Relaxed structures from a DFT study of an O vacancy in amorphous In2O3

They can include metastable forms and reference structures, such as a clean host or a free molecule. Learned potentials proposed many of the starting structures, and made any amorphous part.

A periodic cell (In72O107, charge +2), relaxed in r2SCAN:
179
Lattice="13.5484 0 0 0 13.5484 0 0 0 13.5484" pbc="T T T"
In 0.535 2.712 0.149
O 5.31 4.755 0.129
In 9.611 6.272 0.075
In 3.834 11.42 0.328
O 10.909 10.803 0.409
In 12.815 6.568 0.626
In 11.168 3.581 0.722
O 1.048 0.814 0.906
O 9.787 8.198 0.906
O 12.731 8.612 0.984
O 2.799 9.598 0.957
In 9.048 10.212 1.138
In 12.273 12.195 1.172
O 3.093 6.413 1.346
In 4.38 8.162 1.289
O 5.677 11.052 1.31
In 6.758 5.659 1.426
O 11.155 5.601 1.489
O 8.205 12.429 1.536
In 9.267 0.684 1.561
O 4.534 2.258 1.558
In 2.953 0.737 1.709
In 3.784 4.382 1.682
O 0.252 10.898 1.72
O 12.944 3.077 1.944
O 6.291 7.635 1.926
O 8.643 5.19 2.058
O 10.266 2.495 2.186
O 0.463 6.061 2.196
O 3.051 12.195 2.233
O 11.198 13.531 2.253
O 7.753 1.926 2.462
In 2.111 10.418 2.826
O 5.512 4.688 2.91
In 12.388 9.289 2.914
O 2.255 3.931 3.038
In 6.737 11.838 2.994
O 8.283 10.098 3.05
In 5.89 1.89 3.202
In 10.068 6.403 3.202
In 1.859 7.126 3.193
O 3.463 8.428 3.29
In 11.923 1.694 3.36
In 0.236 4.411 3.403
O 5.435 13.404 3.406
In 8.893 3.447 3.518
In 6.986 8.511 3.675
O 0.776 8.985 3.729
O 2.71 0.978 3.783
O 11.671 7.556 3.89
O 11.297 10.739 3.918
O 8.568 7.322 4.298
O 5.816 10.364 4.287
In 3.654 12.753 4.327
O 10.281 4.772 4.484
O 12.995 0.416 4.615
In 2.966 2.908 4.657
O 12.826 3.151 4.711
In 9.31 10.744 4.813
O 2.905 10.797 4.765
O 10.1 1.922 4.944
O 4.949 2.417 4.915
O 7.354 3.776 4.898
O 0.937 6.195 4.919
O 7.828 12.389 4.863
In 5.791 5.283 4.967
O 5.709 7.423 4.982
In 4.341 9.069 5.161
In 12.184 12.199 5.239
O 3.827 4.799 5.616
In 12.377 6.972 5.748
In 1.115 9.561 5.759
In 9.098 0.349 5.898
O 0.422 11.432 5.912
In 11.218 3.67 5.983
O 8.091 9.597 6.069
In 6.18 11.453 6.107
O 10.268 12.132 6.089
O 1.7 2.654 6.238
In 2.561 6.222 6.335
O 4.633 13.013 6.292
In 0.04 1.362 6.389
In 8.398 7.439 6.36
O 2.667 8.32 6.373
O 12.952 8.735 6.635
In 5.495 1.574 6.669
O 7.116 5.766 6.85
O 7.521 1.3 6.911
In 7.841 3.705 6.922
O 12.226 5.358 7.038
O 10.415 7.423 7.028
O 5.063 9.84 7.029
O 12.431 13.179 7.318
O 12.36 2.639 7.546
O 9.768 3.917 7.589
O 5.987 3.399 7.738
O 7.161 11.967 7.848
O 1.388 0.337 7.906
In 2.723 3.19 7.932
O 1.76 5.199 7.903
In 0.486 11.919 7.956
In 3.382 13.104 8.032
O 9.706 0.516 8.132
O 4.043 1.561 8.141
In 11.478 9.068 8.166
In 7.819 10.022 8.186
O 4.198 6.886 8.3
In 3.54 8.996 8.323
O 2.42 11.088 8.293
O 7.805 7.913 8.36
In 10.859 12.332 8.438
O 9.873 10.437 8.539
In 13.432 4.433 8.574
In 10.644 5.918 8.573
In 6.214 6.392 8.698
In 7.727 0.149 8.844
O 12.551 10.789 8.914
In 10.674 2.367 8.963
O 1.198 2.965 9.4
O 11.946 7.492 9.41
O 1.816 8.066 9.478
O 3.657 4.051 9.58
In 5.521 3.034 9.733
O 11.597 4.295 9.681
In 2.671 6.13 9.653
In 0.521 1.063 9.79
O 6.36 1.145 10.064
O 12.024 1.136 10.061
O 9.176 6.008 10.075
O 3.587 13.001 10.093
O 4.07 9.732 10.172
O 9.06 2.555 10.299
O 6.427 4.857 10.328
O 7.461 9.934 10.273
O 0.463 5.593 10.424
O 0.795 12.523 10.374
In 8.416 7.905 10.494
In 2.672 11.184 10.487
O 6.302 7.516 10.573
In 0.085 7.718 10.638
O 10.82 12.28 10.711
O 8.117 12.865 10.76
In 12.665 11.409 10.989
In 9.095 11.054 11.115
In 2.682 3.272 11.318
In 8.423 4.418 11.279
O 9.941 9.113 11.272
In 5.693 9.484 11.409
In 4.896 0.144 11.478
O 4.522 2.312 11.622
In 12.139 4.903 11.57
O 3.417 5.693 11.582
In 8.102 1.225 11.693
O 1.331 1.65 11.719
O 13.027 9.568 11.808
In 11.389 0.683 11.973
In 5.542 6.164 12.01
O 5.175 11.484 12.14
O 11.578 6.86 12.439
O 1.98 11.19 12.496
O 7.52 3.034 12.579
O 10.218 4.496 12.576
In 1.404 13.295 12.643
O 0.952 7.561 12.704
O 12.82 12.794 12.749
O 12.177 2.484 12.769
O 7.685 6.063 12.829
O 5.006 8.095 12.861
In 11.213 8.931 12.912
O 8.049 10.533 12.902
O 6.398 0.532 12.959
O 9.647 0.722 13.055
In 2.02 5.851 13.112
O 13.539 4.823 13.152
O 3.483 13.467 13.255
In 5.693 2.623 13.355
In 6.833 12.091 13.419
O 2.442 3.741 13.451
In 0.895 9.559 13.488

A periodic cell (In72O107, charge +2), relaxed in HSE06:
179
Lattice="13.5484 0 0 0 13.5484 0 0 0 13.5484" pbc="T T T"
In 0.518 2.715 0.136
O 5.307 4.749 0.123
In 9.606 6.277 0.102
In 3.833 11.412 0.318
O 10.93 10.786 0.458
In 12.795 6.555 0.644
In 11.17 3.583 0.728
O 1.079 0.834 0.866
O 9.772 8.217 0.871
O 12.742 8.593 1.002
O 2.799 9.593 0.953
In 9.06 10.222 1.149
In 12.281 12.196 1.17
O 3.068 6.399 1.31
In 4.356 8.133 1.276
O 5.666 11.078 1.321
In 6.749 5.665 1.426
O 4.545 2.246 1.533
O 11.132 5.601 1.507
In 9.273 0.69 1.556
O 8.195 12.453 1.57
In 2.956 0.721 1.687
In 3.776 4.385 1.67
O 0.258 10.899 1.685
O 12.943 3.069 1.939
O 6.269 7.637 1.922
O 8.616 5.202 2.103
O 11.214 -0.001 2.231
O 10.25 2.506 2.184
O 0.457 6.031 2.188
O 3.034 12.191 2.209
O 7.752 1.905 2.51
In 2.086 10.422 2.797
O 5.478 4.742 2.888
In 12.363 9.265 2.919
O 2.27 3.906 3.04
In 6.745 11.804 3.014
O 8.29 10.091 3.05
In 5.867 1.8 3.165
In 10.049 6.373 3.243
In 1.822 7.128 3.169
O 3.439 8.384 3.276
In 11.901 1.7 3.367
In 0.254 4.38 3.389
O 5.425 13.348 3.396
In 8.869 3.436 3.539
In 6.988 8.494 3.663
O 0.759 8.988 3.708
O 2.752 0.964 3.756
O 11.662 7.529 3.898
O 11.304 10.713 3.94
O 8.589 7.366 4.326
O 5.829 10.323 4.296
In 3.648 12.726 4.312
O 10.244 4.756 4.514
O 12.959 0.427 4.645
In 2.987 2.883 4.65
O 12.793 3.169 4.69
O 2.887 10.778 4.717
In 9.301 10.751 4.819
O 10.072 1.922 4.94
O 4.975 2.401 4.877
O 7.352 3.859 4.924
In 5.764 5.298 4.935
O 0.918 6.186 4.887
O 7.802 12.362 4.881
O 5.708 7.414 4.959
In 4.322 9.04 5.132
In 12.185 12.191 5.248
O 3.82 4.8 5.599
In 1.112 9.53 5.733
In 12.34 6.968 5.762
In 9.087 0.349 5.89
O 0.405 11.389 5.919
In 11.206 3.665 5.989
O 10.265 12.165 6.04
O 8.117 9.614 6.105
In 6.157 11.416 6.124
O 1.702 2.632 6.212
In 2.504 6.183 6.288
O 4.615 12.986 6.274
In 0.026 1.364 6.405
In 8.406 7.471 6.384
O 2.652 8.278 6.356
In 5.505 1.584 6.645
O 12.965 8.708 6.633
O 7.501 1.248 6.899
In 7.834 3.782 6.932
O 7.131 5.82 6.909
O 12.225 5.358 7.046
O 4.987 9.828 6.986
O 10.422 7.423 7.052
O 12.434 13.15 7.331
O 12.327 2.631 7.533
O 9.759 3.925 7.594
O 6.018 3.371 7.745
O 1.373 0.33 7.915
In 2.684 3.155 7.936
O 1.779 5.187 7.901
In 0.497 11.908 7.942
O 7.126 11.94 7.864
In 3.377 13.11 8.014
O 9.699 0.515 8.135
O 4.025 1.557 8.066
In 11.529 9.08 8.174
In 7.904 10.06 8.211
In 3.54 8.98 8.32
O 2.418 11.111 8.315
O 4.245 6.909 8.38
O 7.839 7.963 8.389
O 9.948 10.461 8.491
In 10.877 12.367 8.48
In 13.426 4.454 8.584
In 10.645 5.933 8.589
In 6.25 6.444 8.741
In 7.707 0.142 8.814
O 12.609 10.783 8.943
In 10.659 2.379 8.969
O 1.143 2.952 9.351
O 11.958 7.513 9.427
O 1.834 8.041 9.462
O 3.63 3.992 9.591
In 2.698 6.116 9.639
In 5.534 3.051 9.732
O 11.597 4.317 9.685
In 0.491 1.067 9.792
O 6.366 1.159 10.047
O 12 1.139 10.073
O 9.19 6.033 10.103
O 3.648 12.994 10.063
O 4.075 9.734 10.16
O 9.072 2.591 10.314
O 6.425 4.873 10.339
O 7.491 9.962 10.292
O 0.451 5.609 10.416
O 0.816 12.562 10.423
In 8.459 7.944 10.5
In 2.712 11.208 10.485
O 6.367 7.53 10.623
In 0.119 7.731 10.623
O 10.851 12.259 10.722
O 8.174 12.902 10.712
In 12.702 11.412 10.998
In 9.099 11.093 11.156
In 2.707 3.248 11.342
In 8.43 4.432 11.299
O 9.948 9.157 11.294
In 5.694 9.488 11.393
In 4.916 0.143 11.47
O 4.542 2.305 11.623
In 12.117 4.967 11.562
O 3.421 5.697 11.569
In 8.113 1.234 11.67
O 1.337 1.663 11.695
O 13.031 9.574 11.821
In 11.39 0.676 11.99
In 5.548 6.175 12.022
O 5.192 11.472 12.151
O 11.556 6.871 12.472
O 1.994 11.181 12.478
O 7.522 3.025 12.566
O 10.228 4.512 12.591
In 1.411 13.298 12.619
O 0.952 7.566 12.686
O 12.164 2.449 12.81
O 12.823 12.798 12.758
O 6.41 0.527 12.935
O 7.684 6.033 12.879
O 5.007 8.099 12.857
In 11.222 8.939 12.922
O 8.08 10.608 12.933
O 9.636 0.708 13.047
O 13.508 4.831 13.137
In 2.004 5.853 13.078
O 3.485 13.45 13.232
In 5.704 2.631 13.34
O 2.416 3.754 13.434
In 0.898 9.555 13.481
In 6.819 12.11 13.461

A periodic cell (In72O107, charge +2), relaxed in r2SCAN:
179
Lattice="13.5484 0 0 0 13.5484 0 0 0 13.5484" pbc="T T T"
In 0.571 2.509 0.18
O 5.449 4.741 0.177
In 9.645 6.224 0.165
In 4.114 11.24 0.213
In 12.875 6.481 0.6
In 11.38 3.568 0.693
O 1.235 0.631 0.917
O 11.189 10.684 0.886
O 12.935 8.606 0.953
O 9.864 8.208 1.1
O 3.305 6.311 1.187
In 12.334 12.467 1.216
O 5.904 11.254 1.337
In 4.28 8.17 1.408
O 2.227 9.126 1.444
In 9.198 10.333 1.407
O 4.522 2.284 1.53
In 9.357 0.82 1.628
O 11.211 5.581 1.552
In 3.2 0.496 1.666
In 3.738 4.326 1.737
In 6.663 5.583 1.671
O 8.39 12.531 1.728
O 6.279 7.614 1.79
O 13.139 3.063 2.03
O 8.628 5.306 2.026
O 0.754 5.963 1.961
O 3.199 11.917 2.065
O 10.346 2.612 2.221
O 7.766 2.088 2.43
O 11.211 13.543 2.558
O 13.355 11.434 2.706
In 12.229 9.373 2.776
In 1.759 10.681 2.856
In 1.697 7.434 3.009
O 2.318 3.767 3.123
O 5.432 4.609 3.06
In 6.808 12.026 3.073
O 5.424 0.052 3.241
In 10.111 6.478 3.198
O 8.112 10.175 3.184
In 5.919 2.127 3.26
In 11.991 1.834 3.428
In 0.365 4.496 3.405
O 3.623 8.061 3.446
In 7.052 8.425 3.536
In 8.935 3.495 3.571
O 2.655 0.535 3.724
O 11.786 7.539 3.781
O 0.611 9.072 3.775
O 10.984 10.577 3.912
O 8.695 7.492 4.319
In 3.914 12.488 4.3
O 5.482 10.845 4.359
In 2.768 2.402 4.567
O 10.167 4.891 4.565
In 12.214 12.166 4.593
O 12.81 3.342 4.701
O 2.732 10.734 4.749
O 12.906 0.532 4.804
O 0.871 6.249 4.756
O 4.787 2.396 4.94
O 7.269 3.725 4.898
O 10.085 2.05 4.971
O 5.893 7.504 5.007
In 9.259 10.793 5.009
O 7.876 12.465 4.995
In 4.333 9.093 5.137
In 5.704 5.275 5.164
In 12.379 6.999 5.677
In 1.067 9.623 5.773
In 9.218 0.415 5.928
O 0.092 11.418 5.93
In 11.234 3.758 5.989
O 3.831 4.808 5.975
O 10.522 12.264 6.053
O 1.653 2.657 6.23
In 2.405 6.242 6.204
O 7.956 9.71 6.2
In 6.231 11.437 6.25
O 4.71 13.047 6.326
In 8.295 7.52 6.367
O 2.635 8.318 6.36
In 0.05 1.317 6.563
In 5.528 1.588 6.654
O 13.035 8.634 6.715
O 7.563 1.315 6.926
In 7.868 3.704 6.92
O 7.123 5.779 6.859
O 12.248 5.42 7.024
O 10.364 7.499 6.98
O 5.027 9.823 6.993
O 12.356 2.695 7.558
O 9.777 3.949 7.585
O 6.007 3.418 7.72
O 1.517 0.247 7.807
In 2.857 3.373 7.77
O 1.745 5.274 7.901
In 0.51 11.895 7.897
O 7.137 11.936 8.026
In 3.461 13.149 8.04
O 9.773 0.525 8.124
In 11.495 9.047 8.13
O 12.625 13.467 8.09
O 4.073 1.661 8.156
O 2.415 11.043 8.248
In 3.543 8.999 8.29
O 4.298 6.962 8.381
O 7.773 7.922 8.442
In 7.85 10.008 8.367
In 10.918 12.309 8.352
In 10.626 5.951 8.475
O 9.913 10.456 8.521
In 13.468 4.401 8.58
In 7.795 0.179 8.849
In 6.265 6.458 8.753
O 12.602 10.724 8.882
In 10.709 2.39 8.98
O 1.252 2.827 9.278
O 11.914 7.473 9.413
O 1.888 8.076 9.523
O 3.619 4.094 9.639
O 11.586 4.37 9.623
In 0.357 0.957 9.693
In 5.492 3.006 9.699
In 2.795 6.152 9.654
O 9.199 6.043 9.992
O 6.399 1.145 10.06
O 4.158 9.813 10.094
O 3.639 12.972 10.085
O 9.028 2.566 10.215
O 6.481 4.854 10.237
O 12.016 1.517 10.375
O 0.493 5.534 10.434
In 2.679 11.161 10.428
In 0.111 7.665 10.501
O 7.576 9.874 10.454
O 0.868 12.456 10.452
O 10.948 12.276 10.723
O 8.269 12.918 10.748
O 6.241 7.586 10.831
In 8.441 7.825 10.81
In 12.739 11.281 10.948
In 2.557 3.006 11.146
In 8.561 4.424 11.186
In 9.196 11.084 11.164
O 10.041 9.138 11.385
In 5.68 9.575 11.429
In 5.009 0.091 11.45
In 12.06 5.06 11.479
O 4.499 2.278 11.585
O 3.663 6.047 11.584
In 8.137 1.29 11.687
O 1.215 1.502 11.698
O 13.103 9.438 11.767
In 11.36 0.509 12.028
In 5.735 5.909 11.952
O 5.527 11.619 12.08
O 7.468 3.141 12.448
O 7.945 6.279 12.498
O 11.51 6.87 12.537
O 2.131 10.997 12.537
O 10.264 4.411 12.579
O 0.903 7.282 12.606
In 1.495 13.154 12.612
O 12.908 12.566 12.783
O 6.478 0.614 12.979
In 2.214 5.787 13.016
O 9.562 0.59 13.095
In 11.268 8.956 13.052
O 8.425 10.734 13.083
O 13.151 4.502 13.163
O 4.508 9.202 13.191
O 3.593 13.325 13.176
In 5.699 2.599 13.323
O 2.365 3.715 13.253
In 1.101 9.262 13.266
O 12.152 1.771 13.449
In 7.094 12.231 13.485

A periodic cell (In72O107, charge +2), relaxed in HSE06:
179
Lattice="13.5484 0 0 0 13.5484 0 0 0 13.5484" pbc="T T T"
In 0.558 2.541 0.165
O 5.466 4.754 0.164
In 9.646 6.232 0.173
In 4.105 11.243 0.215
In 12.886 6.484 0.608
In 11.374 3.59 0.71
O 1.269 0.698 0.888
O 11.143 10.653 0.893
O 9.826 8.216 1.047
O 12.916 8.606 0.968
O 3.307 6.294 1.161
In 12.278 12.392 1.233
O 5.886 11.273 1.347
In 4.263 8.16 1.408
O 2.206 9.126 1.443
In 9.15 10.295 1.367
O 4.532 2.302 1.512
In 9.357 0.822 1.618
In 6.679 5.598 1.65
O 11.212 5.604 1.56
In 3.195 0.499 1.651
O 8.37 12.548 1.728
In 3.773 4.353 1.778
O 6.26 7.613 1.804
O 13.135 3.06 2.028
O 8.631 5.323 2.017
O 0.732 5.983 2.006
O 3.164 11.924 2.045
O 10.341 2.617 2.223
O 11.209 0.025 2.5
O 7.778 2.068 2.476
O 13.344 11.416 2.712
In 12.22 9.349 2.806
In 1.747 10.675 2.845
O 5.46 4.646 3.046
In 1.68 7.439 3.039
O 2.332 3.766 3.123
In 6.818 12.001 3.082
O 5.43 0.016 3.224
In 5.911 2.062 3.219
In 10.112 6.431 3.229
O 8.124 10.149 3.17
In 11.988 1.828 3.419
In 0.375 4.478 3.402
O 3.598 8.066 3.433
In 7.073 8.4 3.535
In 8.934 3.458 3.607
O 2.699 0.552 3.708
O 11.754 7.533 3.821
O 0.602 9.071 3.785
O 11.013 10.57 3.955
O 8.684 7.444 4.334
In 3.917 12.48 4.285
O 5.481 10.847 4.371
In 2.803 2.409 4.563
O 10.168 4.852 4.572
In 12.233 12.143 4.647
O 12.795 3.343 4.684
O 2.729 10.73 4.718
O 12.885 0.522 4.807
O 0.872 6.242 4.779
O 4.821 2.373 4.906
O 7.288 3.78 4.924
O 10.078 2.031 4.983
O 5.87 7.521 4.973
In 9.265 10.802 5.006
O 7.879 12.441 4.993
In 5.723 5.315 5.14
In 4.324 9.091 5.124
In 12.4 6.993 5.695
In 1.079 9.614 5.771
In 9.214 0.404 5.939
O 3.858 4.845 5.913
In 11.242 3.747 5.998
O 0.129 11.411 5.951
O 10.517 12.27 6.053
O 1.666 2.607 6.209
In 2.418 6.228 6.205
O 7.995 9.697 6.204
In 6.212 11.428 6.26
O 4.697 13.039 6.319
In 8.335 7.529 6.387
O 2.633 8.308 6.358
In 0.038 1.302 6.564
In 5.541 1.605 6.642
O 13.032 8.645 6.702
O 7.548 1.266 6.918
In 7.874 3.759 6.926
O 7.125 5.818 6.869
O 12.249 5.416 7.035
O 10.379 7.492 7.012
O 4.992 9.824 6.977
O 12.356 2.688 7.556
O 9.781 3.948 7.586
O 6.048 3.393 7.732
O 1.506 0.247 7.832
In 2.791 3.307 7.804
O 1.76 5.238 7.891
In 0.513 11.885 7.919
O 7.143 11.913 8.015
In 3.454 13.155 8.023
O 9.762 0.518 8.134
O 4.07 1.657 8.109
In 11.523 9.053 8.136
O 12.626 13.444 8.072
In 3.54 9.001 8.298
O 2.412 11.05 8.271
O 4.319 6.977 8.398
In 7.9 10.016 8.367
In 10.918 12.322 8.379
In 10.644 5.96 8.502
O 7.782 7.941 8.452
O 9.95 10.459 8.494
In 13.459 4.411 8.595
In 7.775 0.164 8.834
In 6.28 6.491 8.755
O 12.618 10.724 8.906
In 10.702 2.391 8.985
O 1.217 2.82 9.28
O 11.937 7.489 9.417
O 1.889 8.024 9.497
O 3.604 4.056 9.634
O 11.588 4.369 9.64
In 2.824 6.132 9.63
In 0.344 0.943 9.697
In 5.503 3.02 9.696
O 6.397 1.153 10.045
O 9.207 6.059 10.003
O 4.123 9.797 10.12
O 3.676 12.966 10.056
O 9.052 2.591 10.237
O 6.472 4.88 10.22
O 11.992 1.453 10.344
O 0.468 5.532 10.436
O 7.577 9.893 10.444
In 2.69 11.191 10.439
In 0.131 7.654 10.505
O 0.861 12.451 10.472
O 8.289 12.941 10.724
In 8.44 7.836 10.822
O 10.949 12.25 10.756
O 6.259 7.612 10.859
In 12.742 11.28 10.966
In 2.554 2.981 11.145
In 8.575 4.439 11.196
In 9.174 11.101 11.187
In 5.011 0.094 11.443
O 10.008 9.152 11.419
In 5.673 9.595 11.424
In 12.058 5.064 11.497
O 4.499 2.272 11.571
O 3.687 6.044 11.554
In 8.14 1.298 11.668
O 1.221 1.476 11.665
O 13.102 9.438 11.778
In 5.753 5.917 11.94
In 11.366 0.518 12.042
O 5.518 11.628 12.085
O 7.444 3.143 12.406
O 7.952 6.273 12.497
O 11.525 6.872 12.548
O 2.114 11.001 12.537
O 10.262 4.436 12.595
O 0.925 7.286 12.612
In 1.482 13.162 12.63
O 12.893 12.578 12.821
O 6.475 0.63 12.96
In 2.247 5.794 12.98
O 9.566 0.63 13.087
In 11.263 8.938 13.051
O 8.381 10.778 13.081
O 2.328 3.728 13.182
O 13.138 4.534 13.183
O 4.521 9.217 13.214
O 3.588 13.316 13.169
In 5.687 2.619 13.291
In 1.089 9.261 13.272
O 12.155 1.864 13.367
In 7.058 12.26 13.513

A periodic cell (In72O107), relaxed in r2SCAN:
179
Lattice="13.5484 0 0 0 13.5484 0 0 0 13.5484" pbc="T T T"
In 0.51 2.586 0.11
O 5.281 4.69 0.074
In 9.62 6.358 0.163
In 3.871 11.314 0.333
O 10.998 10.889 0.541
In 12.854 6.662 0.64
In 11.3 3.678 0.67
O 0.81 11.394 0.78
O 1.107 0.779 0.971
O 12.866 8.734 1.075
O 2.796 9.554 1.126
O 3.082 6.35 1.202
O 9.836 8.268 1.155
In 12.468 12.221 1.21
In 4.341 8.09 1.276
O 5.695 11.085 1.347
In 6.788 5.455 1.355
O 4.479 2.276 1.52
O 11.197 5.656 1.517
In 9.221 10.4 1.495
In 9.339 0.741 1.589
In 3.751 4.38 1.625
O 8.254 12.498 1.709
In 3.02 0.682 1.772
O 6.255 7.42 1.815
O 13.032 3.093 1.959
O 10.343 2.569 2.146
O 8.664 5.245 2.118
O 0.557 5.997 2.104
O 3.15 12.178 2.263
O 11.254 13.521 2.327
O 7.804 2.025 2.452
In 1.678 10.764 2.709
O 5.534 4.524 2.892
O 2.308 3.843 3.022
In 12.274 9.284 2.994
In 1.817 7.202 3.125
O 7.926 10.135 3.145
O 13.162 11.302 3.068
In 6.661 11.966 3.055
In 5.922 2.093 3.183
In 10.134 6.44 3.219
O 5.418 0.064 3.265
In 11.972 1.737 3.319
In 0.32 4.41 3.406
O 3.665 8.036 3.357
In 8.968 3.487 3.526
In 7.073 8.282 3.459
O 0.786 8.967 3.648
O 10.695 10.53 3.632
O 2.731 0.885 3.885
O 11.791 7.479 3.893
O 8.733 7.469 4.335
In 3.8 12.611 4.305
O 5.347 10.913 4.377
O 10.37 4.803 4.493
In 3.053 2.845 4.641
O 12.869 3.152 4.729
O 2.62 10.788 4.688
In 12.078 12.088 4.66
O 12.819 0.453 4.759
O 0.905 6.11 4.846
O 10.045 2 4.928
O 7.41 3.899 4.899
In 5.791 5.314 4.95
In 9.116 10.767 4.929
O 5.039 2.47 4.987
O 5.909 7.487 4.992
In 4.289 9.132 5.022
O 7.753 12.448 4.973
O 3.844 4.851 5.572
In 12.431 6.837 5.726
In 1.066 9.643 5.693
In 9.102 0.391 5.877
O 10.386 12.249 5.918
In 11.2 3.624 5.994
O 13.433 11.285 6.052
O 1.755 2.787 6.219
O 7.908 9.672 6.181
In 0.121 1.532 6.261
In 2.505 6.218 6.259
O 2.635 8.3 6.282
In 6.125 11.441 6.26
O 4.591 13.031 6.347
In 8.299 7.497 6.366
O 13.07 8.539 6.647
In 5.45 1.507 6.733
O 7.515 1.341 6.929
In 7.767 3.688 6.943
O 7.108 5.775 6.921
O 4.971 9.784 6.909
O 10.375 7.364 6.98
O 12.231 5.276 7.063
O 12.305 2.535 7.529
O 9.72 3.907 7.597
O 1.043 0.256 7.794
O 5.914 3.36 7.793
O 1.772 5.235 7.914
O 7.193 11.963 7.938
In 3.133 13.13 7.924
In 2.735 3.275 7.955
O 9.744 0.511 8.073
O 3.866 1.548 8.073
In 11.549 8.94 8.097
O 2.274 11.117 8.111
In 0.204 11.735 8.057
In 3.559 8.924 8.208
O 4.253 6.852 8.333
In 7.99 10.074 8.296
O 10.066 10.417 8.346
In 10.988 12.377 8.347
O 7.864 7.953 8.417
In 10.551 5.854 8.506
In 13.437 4.466 8.648
In 6.263 6.422 8.776
In 7.771 0.182 8.858
In 10.646 2.39 8.999
O 13.025 10.025 9.234
O 1.16 2.897 9.403
O 11.839 7.348 9.448
O 1.938 8.129 9.468
O 3.609 4.031 9.689
O 11.587 4.303 9.693
In 2.696 6.162 9.682
In 0.433 0.963 9.809
In 5.519 3.047 9.812
O 4.253 9.848 9.912
O 6.336 1.127 10.049
O 3.582 12.973 9.965
O 11.947 1.143 10.084
O 9.169 5.997 10.105
O 9 2.562 10.298
In 2.672 11.125 10.264
O 0.762 12.414 10.287
O 6.421 4.87 10.381
O 0.459 5.746 10.384
In 0.074 7.999 10.399
O 7.574 9.965 10.365
In 8.518 7.933 10.549
O 6.392 7.543 10.633
O 10.832 12.2 10.69
O 8.18 12.895 10.753
In 12.653 11.303 10.971
In 2.584 3.023 11.261
In 8.426 4.428 11.346
In 5.686 9.514 11.335
In 9.128 11.107 11.31
In 4.872 0.011 11.444
O 9.993 9.158 11.371
In 12.052 5.272 11.469
O 4.476 2.198 11.601
O 3.471 5.905 11.587
In 8.068 1.218 11.715
O 1.286 1.425 11.73
O 13.011 9.529 11.912
In 11.332 0.581 11.986
In 5.532 6.232 12.052
O 5.316 11.472 12.146
O 2.284 10.957 12.262
O 7.48 3.024 12.605
O 10.236 4.572 12.573
O 11.444 6.992 12.584
O 0.883 7.504 12.675
O 12.791 12.771 12.664
In 1.394 13.023 12.8
O 6.374 0.494 12.949
O 7.703 6.034 12.892
O 5.008 8.198 12.854
O 12.126 2.243 12.957
In 1.946 5.79 12.989
O 9.572 0.611 13.067
O 13.323 4.8 13.105
In 11.226 9.052 13.076
O 8.258 10.625 13.147
In 5.633 2.538 13.321
O 2.335 3.71 13.295
O 3.485 13.351 13.253
In 1.067 9.505 13.354
In 6.898 12.092 13.517
